Relaxed structures from a DFT study of CHICO adsorbed on Ru(0001)

They can include metastable forms and reference structures, such as a clean host or a free molecule. Learned potentials proposed many of the starting structures, and made any amorphous part.

A slab (C2HIORu64), relaxed in rev-vdW-DF2 with the first 32 atoms held:
69
Lattice="10.8425 0 0 -5.4212 9.3898 0 0 0 22.5" pbc="T T F"
Ru 0 1.565 6
Ru 2.711 1.565 6
Ru 5.421 1.565 6
Ru 8.132 1.565 6
Ru -1.355 3.912 6
Ru 1.355 3.912 6
Ru 4.066 3.912 6
Ru 6.777 3.912 6
Ru -2.711 6.26 6
Ru 0 6.26 6
Ru 2.711 6.26 6
Ru 5.421 6.26 6
Ru -4.066 8.607 6
Ru -1.355 8.607 6
Ru 1.355 8.607 6
Ru 4.066 8.607 6
Ru 1.355 0.783 8.138
Ru 4.066 0.783 8.138
Ru 6.777 0.783 8.138
Ru 9.487 0.783 8.138
Ru 0 3.13 8.138
Ru 2.711 3.13 8.138
Ru 5.421 3.13 8.138
Ru 8.132 3.13 8.138
Ru -1.355 5.477 8.138
Ru 1.355 5.477 8.138
Ru 4.066 5.477 8.138
Ru 6.777 5.477 8.138
Ru -2.711 7.825 8.138
Ru 0 7.825 8.138
Ru 2.711 7.825 8.138
Ru 5.421 7.825 8.138
Ru 8.145 1.566 10.232
Ru 0.008 1.562 10.278
Ru 2.706 1.567 10.272
Ru 5.442 1.551 10.278
Ru -1.353 3.909 10.271
Ru 1.362 3.909 10.278
Ru 4.069 3.906 10.272
Ru 6.783 3.899 10.278
Ru -0.002 6.242 10.256
Ru -2.698 6.256 10.271
Ru 2.717 6.253 10.267
Ru 5.419 6.256 10.266
Ru -4.061 8.598 10.277
Ru -1.359 8.61 10.255
Ru 1.359 8.616 10.258
Ru 4.083 8.62 10.262
Ru 1.334 0.774 12.33
Ru 9.482 0.799 12.325
Ru -0.008 3.114 12.331
Ru 2.7 3.127 12.324
Ru 8.121 3.108 12.332
Ru 5.436 3.157 12.335
Ru -1.387 5.44 12.328
Ru 4.097 5.448 12.338
Ru 6.781 5.483 12.331
Ru -2.74 7.802 12.325
Ru 2.759 7.809 12.332
Ru 5.441 7.824 12.325
Ru 6.772 0.747 12.42
Ru 4.049 0.822 12.357
Ru 1.378 5.475 12.376
Ru -0.037 7.783 12.351
C 5.63 0.048 14.015
O 4.609 0.786 14.384
C 0.144 8.045 14.412
I 2.048 6.827 14.691
H -0.569 7.713 15.176

A slab (C2HIORu64), relaxed in rev-vdW-DF2 with the first 32 atoms held:
69
Lattice="10.8425 0 0 -5.4212 9.3898 0 0 0 22.5" pbc="T T F"
Ru 0 1.565 6
Ru 2.711 1.565 6
Ru 5.421 1.565 6
Ru 8.132 1.565 6
Ru -1.355 3.912 6
Ru 1.355 3.912 6
Ru 4.066 3.912 6
Ru 6.777 3.912 6
Ru -2.711 6.26 6
Ru 0 6.26 6
Ru 2.711 6.26 6
Ru 5.421 6.26 6
Ru -4.066 8.607 6
Ru -1.355 8.607 6
Ru 1.355 8.607 6
Ru 4.066 8.607 6
Ru 1.355 0.783 8.138
Ru 4.066 0.783 8.138
Ru 6.777 0.783 8.138
Ru 9.487 0.783 8.138
Ru 0 3.13 8.138
Ru 2.711 3.13 8.138
Ru 5.421 3.13 8.138
Ru 8.132 3.13 8.138
Ru -1.355 5.477 8.138
Ru 1.355 5.477 8.138
Ru 4.066 5.477 8.138
Ru 6.777 5.477 8.138
Ru -2.711 7.825 8.138
Ru 0 7.825 8.138
Ru 2.711 7.825 8.138
Ru 5.421 7.825 8.138
Ru 2.715 1.561 10.245
Ru 8.142 1.568 10.248
Ru 0.013 1.559 10.276
Ru 5.424 1.554 10.261
Ru -1.35 3.894 10.256
Ru 1.365 3.911 10.272
Ru 4.074 3.901 10.276
Ru 6.785 3.904 10.278
Ru 0.009 6.247 10.272
Ru -2.707 6.258 10.274
Ru 2.715 6.257 10.276
Ru 5.433 6.258 10.262
Ru -4.068 8.614 10.262
Ru -1.356 8.62 10.282
Ru 1.365 8.612 10.28
Ru 4.072 8.602 10.273
Ru 1.364 0.791 12.327
Ru 9.491 0.782 12.327
Ru 0.011 3.106 12.322
Ru 2.678 3.134 12.323
Ru 8.173 3.117 12.314
Ru -1.357 5.436 12.325
Ru 1.397 5.454 12.326
Ru 4.051 5.503 12.323
Ru 6.771 5.491 12.323
Ru -2.73 7.828 12.349
Ru 0.014 7.803 12.344
Ru 2.736 7.826 12.33
Ru 5.411 7.824 12.328
Ru 6.793 0.739 12.39
Ru 4.084 0.767 12.399
Ru 5.429 3.216 12.415
C 5.452 0.561 14.038
C 5.458 1.937 14.025
O 5.458 3.023 14.642
I -1.551 6.826 14.597
H 0.046 9.349 14.948

A slab (C2HIORu64), relaxed in rev-vdW-DF2 with the first 32 atoms held:
69
Lattice="10.8425 0 0 -5.4212 9.3898 0 0 0 22.5" pbc="T T F"
Ru 0 1.565 6
Ru 2.711 1.565 6
Ru 5.421 1.565 6
Ru 8.132 1.565 6
Ru -1.355 3.912 6
Ru 1.355 3.912 6
Ru 4.066 3.912 6
Ru 6.777 3.912 6
Ru -2.711 6.26 6
Ru 0 6.26 6
Ru 2.711 6.26 6
Ru 5.421 6.26 6
Ru -4.066 8.607 6
Ru -1.355 8.607 6
Ru 1.355 8.607 6
Ru 4.066 8.607 6
Ru 1.355 0.783 8.138
Ru 4.066 0.783 8.138
Ru 6.777 0.783 8.138
Ru 9.487 0.783 8.138
Ru 0 3.13 8.138
Ru 2.711 3.13 8.138
Ru 5.421 3.13 8.138
Ru 8.132 3.13 8.138
Ru -1.355 5.477 8.138
Ru 1.355 5.477 8.138
Ru 4.066 5.477 8.138
Ru 6.777 5.477 8.138
Ru -2.711 7.825 8.138
Ru 0 7.825 8.138
Ru 2.711 7.825 8.138
Ru 5.421 7.825 8.138
Ru -4.061 8.602 10.247
Ru 4.061 8.612 10.248
Ru 0.011 1.555 10.277
Ru 2.707 1.554 10.282
Ru 5.433 1.565 10.274
Ru 8.143 1.564 10.274
Ru -1.35 3.906 10.278
Ru 1.357 3.906 10.263
Ru 4.074 3.908 10.261
Ru 6.787 3.907 10.263
Ru -2.708 6.258 10.274
Ru 0.009 6.259 10.271
Ru 2.719 6.263 10.266
Ru 5.43 6.26 10.274
Ru -1.337 8.612 10.255
Ru 1.366 8.602 10.274
Ru 4.11 0.764 12.312
Ru 6.787 0.761 12.326
Ru 9.459 0.803 12.326
Ru -0.011 3.135 12.325
Ru 2.696 3.121 12.34
Ru 5.451 3.129 12.349
Ru 8.149 3.131 12.322
Ru -1.324 5.459 12.332
Ru 1.333 5.491 12.313
Ru 0 7.827 12.329
Ru 2.727 7.837 12.326
Ru 1.35 0.801 12.391
Ru 4.051 5.477 12.356
Ru 6.807 5.551 12.376
Ru -2.617 7.78 12.377
Ru 5.348 7.786 12.378
C -4.047 8.541 13.824
C -4.056 7.122 13.924
O 1.379 0.214 14.521
I 4.047 3.863 14.57
H 6.79 6.662 14.921

A slab (C2HIORu64), relaxed in rev-vdW-DF2 with the first 32 atoms held:
69
Lattice="10.8425 0 0 -5.4212 9.3898 0 0 0 22.5" pbc="T T F"
Ru 0 1.565 6
Ru 2.711 1.565 6
Ru 5.421 1.565 6
Ru 8.132 1.565 6
Ru -1.355 3.912 6
Ru 1.355 3.912 6
Ru 4.066 3.912 6
Ru 6.777 3.912 6
Ru -2.711 6.26 6
Ru 0 6.26 6
Ru 2.711 6.26 6
Ru 5.421 6.26 6
Ru -4.066 8.607 6
Ru -1.355 8.607 6
Ru 1.355 8.607 6
Ru 4.066 8.607 6
Ru 1.355 0.783 8.138
Ru 4.066 0.783 8.138
Ru 6.777 0.783 8.138
Ru 9.487 0.783 8.138
Ru 0 3.13 8.138
Ru 2.711 3.13 8.138
Ru 5.421 3.13 8.138
Ru 8.132 3.13 8.138
Ru -1.355 5.477 8.138
Ru 1.355 5.477 8.138
Ru 4.066 5.477 8.138
Ru 6.777 5.477 8.138
Ru -2.711 7.825 8.138
Ru 0 7.825 8.138
Ru 2.711 7.825 8.138
Ru 5.421 7.825 8.138
Ru -0.008 1.571 10.233
Ru 2.732 1.57 10.232
Ru -4.06 8.599 10.245
Ru 5.431 1.559 10.271
Ru 8.136 1.56 10.273
Ru -1.356 3.91 10.272
Ru 1.362 3.911 10.27
Ru 4.078 3.911 10.275
Ru 6.784 3.904 10.28
Ru -2.697 6.26 10.283
Ru 0.008 6.251 10.271
Ru 2.718 6.25 10.27
Ru 5.421 6.259 10.281
Ru -1.349 8.6 10.281
Ru 1.363 8.602 10.278
Ru 4.072 8.598 10.28
Ru 1.361 0.757 12.264
Ru 4.105 0.789 12.323
Ru 6.778 0.776 12.339
Ru 9.459 0.787 12.324
Ru 5.438 3.116 12.331
Ru 8.122 3.115 12.334
Ru 6.779 5.431 12.322
Ru -1.346 5.475 12.332
Ru 1.36 5.515 12.339
Ru 4.066 5.476 12.335
Ru 0.005 7.816 12.335
Ru 2.71 7.816 12.334
Ru -0.006 3.141 12.369
Ru 2.721 3.138 12.367
Ru -2.735 7.809 12.375
Ru 5.45 7.808 12.374
C 1.362 0.03 14.154
O -4.059 8.071 14.171
I 1.357 2.922 14.738
C 1.362 0.836 15.245
H 1.361 0.599 16.31

A slab (C2HIORu64), relaxed in rev-vdW-DF2 with the first 32 atoms held:
69
Lattice="10.8425 0 0 -5.4212 9.3898 0 0 0 22.5" pbc="T T F"
Ru 0 1.565 6
Ru 2.711 1.565 6
Ru 5.421 1.565 6
Ru 8.132 1.565 6
Ru -1.355 3.912 6
Ru 1.355 3.912 6
Ru 4.066 3.912 6
Ru 6.777 3.912 6
Ru -2.711 6.26 6
Ru 0 6.26 6
Ru 2.711 6.26 6
Ru 5.421 6.26 6
Ru -4.066 8.607 6
Ru -1.355 8.607 6
Ru 1.355 8.607 6
Ru 4.066 8.607 6
Ru 1.355 0.783 8.138
Ru 4.066 0.783 8.138
Ru 6.777 0.783 8.138
Ru 9.487 0.783 8.138
Ru 0 3.13 8.138
Ru 2.711 3.13 8.138
Ru 5.421 3.13 8.138
Ru 8.132 3.13 8.138
Ru -1.355 5.477 8.138
Ru 1.355 5.477 8.138
Ru 4.066 5.477 8.138
Ru 6.777 5.477 8.138
Ru -2.711 7.825 8.138
Ru 0 7.825 8.138
Ru 2.711 7.825 8.138
Ru 5.421 7.825 8.138
Ru 4.079 8.609 10.231
Ru 0.003 1.561 10.271
Ru 2.718 1.561 10.278
Ru 5.425 1.559 10.272
Ru 8.138 1.552 10.278
Ru -1.342 3.909 10.271
Ru 1.353 3.895 10.257
Ru 4.073 3.905 10.267
Ru 6.775 3.909 10.266
Ru -2.705 6.25 10.277
Ru -0.004 6.263 10.255
Ru 2.715 6.268 10.257
Ru 5.439 6.272 10.262
Ru -4.057 8.604 10.278
Ru -1.359 8.609 10.273
Ru 1.376 8.593 10.278
Ru 1.348 0.766 12.331
Ru 4.056 0.78 12.325
Ru 6.792 0.81 12.335
Ru 9.477 0.76 12.332
Ru -0.031 3.092 12.328
Ru 5.453 3.101 12.338
Ru 8.136 3.136 12.331
Ru -1.384 5.454 12.325
Ru 4.115 5.461 12.332
Ru 6.797 5.477 12.325
Ru -2.732 7.816 12.33
Ru 5.417 7.841 12.325
Ru 2.735 3.128 12.376
Ru 1.318 5.436 12.351
Ru 2.707 7.791 12.419
Ru -0.016 7.864 12.358
C 1.567 7.092 14.015
C 1.504 5.699 14.412
O 0.548 7.831 14.385
I 3.404 4.483 14.692
H 0.793 5.367 15.178
